Relaxed surfaces of NaGa5Cu4Cd2 (P4/mbm)

Miller indices refer to the conventional cell with roughly a = 8.7 Å, c = 5.1 Å. A slab's termination, or an adsorbate's site, needn't be the most stable one. Unless it was free, the lattice is the bulk crystal's, which may come from another functional.

A (100) slab (8 Cd, 16 Cu, 20 Ga and 4 Na atoms), relaxed in RPBE:
48
Lattice="8.968 0 0 0 10.5436 0 0 0 23.788" pbc="T T F"
Ga 4.521 7.897 7.37
Na 0.192 0.006 7.624
Ga 7.294 2.689 7.836
Ga 7.163 7.89 7.979
Cd 5.533 5.287 8.696
Cd 5.484 10.523 8.684
Ga 0.729 7.748 8.967
Ga 0.78 2.754 9.122
Cu 3.004 1.269 9.242
Cu 3.076 6.596 9.216
Cu 2.995 9.214 9.164
Cu 3.074 4.005 9.275
Ga 5.16 2.621 9.617
Ga 5.143 7.929 10.129
Cu 7.432 1.294 10.337
Cu 7.48 3.96 10.285
Cu 7.468 6.545 10.293
Cu 7.421 9.294 10.352
Cd 1.125 5.312 10.724
Cd 1.125 10.499 10.805
Ga 2.696 2.613 11.38
Ga 2.769 7.935 11.532
Na 4.499 0.008 11.896
Ga 8.963 2.631 11.929
Na 4.469 5.28 11.892
Ga 0.005 7.903 11.859
Ga 6.199 2.663 12.257
Ga 6.272 7.885 12.408
Cd 7.843 5.228 12.983
Cd 7.843 0.04 13.064
Cu 1.547 4.022 13.436
Cu 1.5 1.273 13.495
Cu 1.536 6.566 13.451
Cu 1.488 9.232 13.503
Ga 3.825 2.658 13.659
Ga 3.808 7.893 14.171
Cu 5.964 6.541 14.546
Cu 5.894 9.276 14.513
Cu 5.892 1.324 14.572
Cu 5.973 3.943 14.624
Ga 8.188 8.026 14.666
Ga 8.239 2.476 14.821
Cd 3.435 0.015 15.092
Cd 3.484 5.251 15.104
Ga 1.805 2.618 15.809
Ga 1.674 7.961 15.952
Na 8.776 5.278 16.164
Ga 4.447 2.625 16.418

A (100) slab with H added as an adsorbate (8 Cd, 16 Cu, 20 Ga, 1 H and 4 Na atoms), relaxed in RPBE with the first 26 atoms held:
49
Lattice="8.968 0 0 0 10.5436 0 0 0 23.788" pbc="T T F"
Ga 4.521 7.897 6.12
Na 0.192 0.006 6.374
Ga 7.294 2.689 6.586
Ga 7.163 7.89 6.729
Cd 5.533 5.287 7.446
Cd 5.484 10.523 7.434
Ga 0.729 7.748 7.717
Ga 0.78 2.754 7.872
Cu 2.995 9.214 7.914
Cu 3.004 1.269 7.992
Cu 3.074 4.005 8.025
Cu 3.076 6.596 7.966
Ga 5.16 2.621 8.367
Ga 5.143 7.929 8.879
Cu 7.48 3.96 9.035
Cu 7.468 6.545 9.043
Cu 7.432 1.294 9.087
Cu 7.421 9.294 9.102
Cd 1.125 5.312 9.474
Cd 1.125 10.499 9.555
Ga 2.696 2.613 10.13
Ga 2.769 7.935 10.282
Na 4.499 0.008 10.646
Na 4.469 5.28 10.642
Ga 0.005 7.903 10.609
Ga 8.963 2.631 10.679
Ga 6.201 2.682 11.016
Ga 6.253 7.837 11.179
Cd 7.825 5.223 11.648
Cd 7.84 0.032 11.804
Cu 1.494 4.021 12.147
Cu 1.522 1.282 12.246
Cu 1.463 6.567 12.187
Cu 1.506 9.228 12.253
Ga 3.832 2.708 12.421
Ga 3.808 7.876 12.895
Cu 5.91 1.34 13.335
Cu 5.915 9.263 13.279
Cu 5.993 6.544 13.367
Ga 8.221 8.046 13.402
Cu 5.993 3.931 13.462
Ga 8.271 2.436 13.557
Cd 3.46 10.542 13.81
Cd 3.285 5.255 13.855
H 6.126 5.269 14.447
Ga 1.801 2.642 14.57
Ga 1.698 7.938 14.715
Na 8.681 5.278 14.903
Ga 4.427 2.489 15.202

A (100) slab with H added as an adsorbate (8 Cd, 16 Cu, 20 Ga, 1 H and 4 Na atoms), relaxed in RPBE with the first 26 atoms held:
49
Lattice="8.968 0 0 0 10.5436 0 0 0 23.788" pbc="T T F"
Ga 4.521 7.897 6.12
Na 0.192 0.006 6.374
Ga 7.294 2.689 6.586
Ga 7.163 7.89 6.729
Cd 5.533 5.287 7.446
Cd 5.484 10.523 7.434
Ga 0.729 7.748 7.717
Ga 0.78 2.754 7.872
Cu 2.995 9.214 7.914
Cu 3.004 1.269 7.992
Cu 3.074 4.005 8.025
Cu 3.076 6.596 7.966
Ga 5.16 2.621 8.367
Ga 5.143 7.929 8.879
Cu 7.48 3.96 9.035
Cu 7.468 6.545 9.043
Cu 7.432 1.294 9.087
Cu 7.421 9.294 9.102
Cd 1.125 5.312 9.474
Cd 1.125 10.499 9.555
Ga 2.696 2.613 10.13
Ga 2.769 7.935 10.282
Na 4.499 0.008 10.646
Na 4.469 5.28 10.642
Ga 0.005 7.903 10.609
Ga 8.963 2.631 10.679
Ga 6.196 2.662 10.985
Ga 6.296 7.864 11.132
Cd 7.863 5.204 11.717
Cd 7.844 0.066 11.797
Cu 1.515 1.309 12.232
Cu 1.569 4.017 12.16
Cu 1.533 6.55 12.215
Cu 1.454 9.298 12.234
Ga 3.848 2.649 12.393
Ga 3.87 7.874 12.811
Cu 5.894 9.294 13.248
Cu 5.902 1.327 13.318
Cu 5.994 6.514 13.294
Cu 6.001 3.928 13.373
Ga 8.124 8.04 13.399
Ga 8.253 2.462 13.6
Cd 3.448 0.017 13.803
Cd 3.521 5.237 13.796
Ga 1.688 8.009 14.358
Ga 1.836 2.642 14.551
Na 8.808 5.294 14.88
Ga 4.472 2.624 15.184
H 1.568 7.721 15.919
